Relaxed crystal structures

EuNiGe2 (Cmcm), relaxed in r2SCAN:
{"group": "Cmcm", "cell": {"a": 4.279, "b": 16.819, "c": 4.162}, "sites": [["Eu", "4c", 0, 0.1082, 0.25], ["Ni", "4c", 0, 0.318, 0.25], ["Ge", "4c", 0, 0.4564, 0.25], ["Ge", "4c", 0, 0.75, 0.25]]}

YNiGe2 (Cmcm), relaxed in r2SCAN:
{"group": "Cmcm", "cell": {"a": 4.099, "b": 16.636, "c": 4.127}, "sites": [["Y", "4c", 0, 0.1079, 0.25], ["Ni", "4c", 0, 0.3208, 0.25], ["Ge", "4c", 0, 0.458, 0.25], ["Ge", "4c", 0, 0.7493, 0.25]]}

LaNiSi2 (Cmcm), relaxed in r2SCAN:
{"group": "Cmcm", "cell": {"a": 4.229, "b": 16.628, "c": 4.095}, "sites": [["La", "4c", 0, 0.108, 0.25], ["Ni", "4c", 0, 0.3178, 0.25], ["Si", "4c", 0, 0.4591, 0.25], ["Si", "4c", 0, 0.75, 0.25]]}

AcNiSi2 (Cmcm), relaxed in r2SCAN:
{"group": "Cmcm", "cell": {"a": 4.368, "b": 16.998, "c": 4.179}, "sites": [["Ac", "4c", 0, 0.1085, 0.25], ["Ni", "4c", 0, 0.3161, 0.25], ["Si", "4c", 0, 0.459, 0.25], ["Si", "4c", 0, 0.7495, 0.25]]}

CeNiSi2 (Cmcm), relaxed in r2SCAN:
{"group": "Cmcm", "cell": {"a": 4.113, "b": 16.313, "c": 4.036}, "sites": [["Ce", "4c", 0, 0.1067, 0.25], ["Ni", "4c", 0, 0.3189, 0.25], ["Si", "4c", 0, 0.4597, 0.25], ["Si", "4c", 0, 0.7506, 0.25]]}

YNiSi2 (Cmcm), relaxed in r2SCAN:
{"group": "Cmcm", "cell": {"a": 3.987, "b": 16.394, "c": 3.949}, "sites": [["Y", "4c", 0, 0.1063, 0.25], ["Ni", "4c", 0, 0.322, 0.25], ["Si", "4c", 0, 0.4596, 0.25], ["Si", "4c", 0, 0.7498, 0.25]]}

LaPdSi2 (Cmcm), relaxed in PBE:
{"group": "Cmcm", "cell": {"a": 4.365, "b": 17.028, "c": 4.271}, "sites": [["La", "4c", 0, 0.1052, 0.25], ["Pd", "4c", 0, 0.32, 0.25], ["Si", "4c", 0, 0.4644, 0.25], ["Si", "4c", 0, 0.751, 0.25]]}
